Relaxed structures from a DFT study of the gas-phase addition MoO2F2 + BCl3 → MoO(BCl2O)ClF2

They can include metastable forms and fragments. Learned potentials proposed many of the starting structures.

A free molecule (1 B, 3 Cl, 2 F, 1 Mo and 2 O atoms, singlet), relaxed in ωB97X-D3(BJ):
9
pbc="F F F"
Mo -0.465 -0.389 0.909
Cl -2.228 -1.752 0.575
F 0.641 -1.805 0.493
F -1.577 1.044 0.576
O -0.283 -0.295 2.527
O 0.923 0.713 0.168
B 1 0.813 -1.168
Cl -0.208 -0.102 -2.103
Cl 2.197 1.772 -1.978
